Relaxed structures: Pnma TiSi(001) on Fd-3m C(111)

2 cells of TiSi(001) on 9 of C(111), with [1-10] along [10-1]; the film is strained by +4.1% and +0.6% in the plane and −1.0% along its normal. The learned potential PET-MAD placed the film on the substrate, for up to three pairs of terminations. DFT then relaxed up to 6 Å on each side of the interface, with the rest of the substrate held and the rest of the film rigid, and the same atoms of each slab alone.

The interface (126 C, 9 H, 20 Si and 20 Ti atoms), relaxed in r2SCAN+rVV10:
175
Lattice="7.5494 0 0 -3.7747 6.5379 0 0 0 40.32" pbc="T T F"
H 1.26 0.726 6.986
H 3.776 0.726 6.986
H 6.293 0.726 6.986
H 0.002 2.905 6.986
H 2.518 2.905 6.986
H 5.035 2.905 6.986
H -1.257 5.085 6.986
H 1.26 5.085 6.986
H 3.776 5.085 6.986
C 1.259 0.726 8.086
C 3.775 0.726 8.086
C 6.292 0.726 8.086
C 0 2.905 8.086
C 2.517 2.905 8.086
C 5.033 2.905 8.086
C -1.258 5.085 8.086
C 1.259 5.085 8.086
C 3.775 5.085 8.086
C 0.001 1.452 8.57
C 2.517 1.452 8.57
C 5.034 1.452 8.57
C -1.258 3.631 8.57
C 1.259 3.631 8.57
C 3.775 3.631 8.57
C -2.516 5.811 8.57
C 0.001 5.811 8.57
C 2.517 5.811 8.57
C 0 1.452 10.112
C 2.517 1.452 10.112
C 5.033 1.452 10.112
C -1.258 3.632 10.112
C 1.258 3.632 10.112
C 3.775 3.632 10.112
C -2.516 5.811 10.112
C 0 5.811 10.112
C 2.517 5.811 10.112
C 0 0 10.624
C 2.517 0 10.624
C 5.033 0 10.624
C -1.258 2.179 10.624
C 1.259 2.179 10.624
C 3.775 2.179 10.624
C -2.516 4.358 10.624
C 0 4.358 10.624
C 2.517 4.358 10.624
C 0 0 12.162
C 2.517 0 12.162
C 5.033 0 12.162
C -1.258 2.179 12.162
C 1.258 2.179 12.162
C 3.775 2.179 12.162
C -2.517 4.359 12.162
C 0 4.359 12.162
C 2.516 4.359 12.162
C 1.258 0.726 12.675
C 3.775 0.726 12.675
C 6.291 0.726 12.675
C 0 2.906 12.675
C 2.516 2.906 12.675
C 5.033 2.906 12.675
C -1.258 5.085 12.675
C 1.258 5.085 12.675
C 3.775 5.085 12.675
C 1.258 0.726 14.216
C 3.775 0.726 14.216
C 6.291 0.726 14.216
C 0 2.906 14.216
C 2.516 2.906 14.216
C 5.033 2.906 14.216
C -1.258 5.085 14.216
C 1.258 5.085 14.216
C 3.775 5.085 14.216
C 0 1.453 14.73
C 2.517 1.453 14.73
C 5.033 1.453 14.73
C -1.258 3.632 14.73
C 1.258 3.632 14.73
C 3.775 3.632 14.73
C -2.517 5.811 14.73
C 0 5.811 14.73
C 2.517 5.811 14.73
C 0 1.453 16.271
C 2.517 1.453 16.271
C 5.033 1.453 16.271
C -1.258 3.632 16.271
C 1.258 3.632 16.271
C 3.775 3.632 16.271
C -2.517 5.811 16.271
C 0 5.811 16.271
C 2.517 5.811 16.271
C 0 0 16.785
C 2.517 0 16.785
C 5.033 0 16.785
C -1.258 2.179 16.785
C 1.258 2.179 16.785
C 3.775 2.179 16.785
C -2.517 4.359 16.785
C 0 4.359 16.785
C 2.516 4.359 16.785
C 1.261 2.182 18.317
C 3.772 2.179 18.343
C 6.288 2.18 18.322
C -2.515 4.36 18.332
C 0.005 4.363 18.325
C 2.516 4.355 18.344
C -1.251 6.537 18.325
C 1.251 6.535 18.348
C 3.776 6.533 18.321
C 1.263 0.724 18.808
C 6.289 0.723 18.808
C 0 2.911 18.805
C 5.031 2.908 18.839
C -1.25 5.088 18.835
C 3.775 5.082 18.841
C 3.771 0.728 18.866
C 2.511 2.903 18.854
C 1.259 5.081 18.863
C 1.248 0.734 20.333
C -0.003 2.89 20.327
C 6.28 0.717 20.385
C 2.5 2.897 20.447
C 5.028 2.895 20.42
C -1.236 5.098 20.386
C 3.767 5.086 20.424
C 3.774 0.72 20.487
C 1.252 5.089 20.487
C 0.003 1.455 20.794
C 2.482 1.441 20.919
C 5.048 1.452 20.875
C -1.244 3.641 20.866
C 1.224 3.606 20.917
C 3.756 3.624 20.924
C -2.501 5.819 20.868
C 2.526 5.82 20.882
C -0.003 5.811 20.966
Si 1.678 0.15 22.596
Ti 6.554 0.861 22.565
Si -0.189 3.511 22.58
Ti 4.88 4.135 22.686
Ti 2.164 2.635 23.048
Si 4.449 1.738 23.585
Si 2.554 5.088 23.568
Ti 0.025 5.788 23.697
Ti -1.088 2.949 24.922
Ti -2.975 6.222 24.938
Si 3.933 3.666 25.034
Si 5.813 0.394 25.054
Si 1.149 2.058 25.989
Si -0.763 5.314 26.034
Ti 3.644 1.322 26.127
Ti 1.758 4.595 26.12
Ti 6.626 0.859 27.425
Ti 4.746 4.135 27.428
Si 1.59 0.133 27.475
Si -0.298 3.401 27.475
Si 4.42 1.768 28.52
Si 2.532 5.037 28.52
Ti 1.903 2.501 28.584
Ti 0.016 5.769 28.584
Si 5.849 0.416 29.923
Ti -1.075 2.954 29.89
Si 3.961 3.685 29.923
Ti -2.963 6.223 29.89
Ti 3.628 1.31 31.005
Si 1.115 2.041 30.984
Ti 1.74 4.579 31.005
Si -0.773 5.31 30.984
Ti 6.585 0.842 32.323
Ti 4.698 4.111 32.323
Si 1.576 0.132 32.51
Si -0.311 3.401 32.51
Ti 2.077 2.602 33.331
Ti 0.19 5.871 33.331
Si 4.467 1.8 33.42
Si 2.579 5.069 33.42

The strained slab of Pnma TiSi(001) alone (20 Si and 20 Ti atoms), relaxed in r2SCAN+rVV10:
40
Lattice="7.5494 0 0 -3.7747 6.5379 0 0 0 24" pbc="T T F"
Si 1.665 0.123 6.555
Ti 6.837 0.929 6.635
Si -0.222 3.392 6.555
Ti 4.95 4.197 6.635
Si 4.482 1.748 7.447
Si 2.595 5.017 7.447
Ti 1.896 2.434 7.667
Ti 0.009 5.703 7.667
Si 5.857 0.359 8.999
Ti -1.065 2.899 8.99
Si 3.97 3.627 8.999
Ti -2.952 6.168 8.99
Ti 3.671 1.275 10.074
Si 1.157 2.003 10.057
Ti 1.784 4.544 10.074
Si -0.73 5.272 10.057
Ti 6.65 0.817 11.411
Ti 4.762 4.087 11.411
Si 1.62 0.091 11.478
Si -0.268 3.36 11.478
Si 4.449 1.726 12.523
Si 2.562 4.995 12.523
Ti 1.933 2.459 12.586
Ti 0.046 5.728 12.586
Si 5.879 0.375 13.925
Ti -1.046 2.913 13.893
Si 3.991 3.644 13.925
Ti -2.933 6.182 13.893
Ti 3.657 1.269 15.007
Si 1.145 2 14.987
Ti 1.77 4.538 15.007
Si -0.743 5.269 14.987
Ti 6.615 0.801 16.325
Ti 4.728 4.07 16.325
Si 1.606 0.09 16.513
Si -0.282 3.359 16.513
Ti 2.107 2.561 17.334
Ti 0.22 5.83 17.334
Si 4.497 1.759 17.422
Si 2.609 5.028 17.422
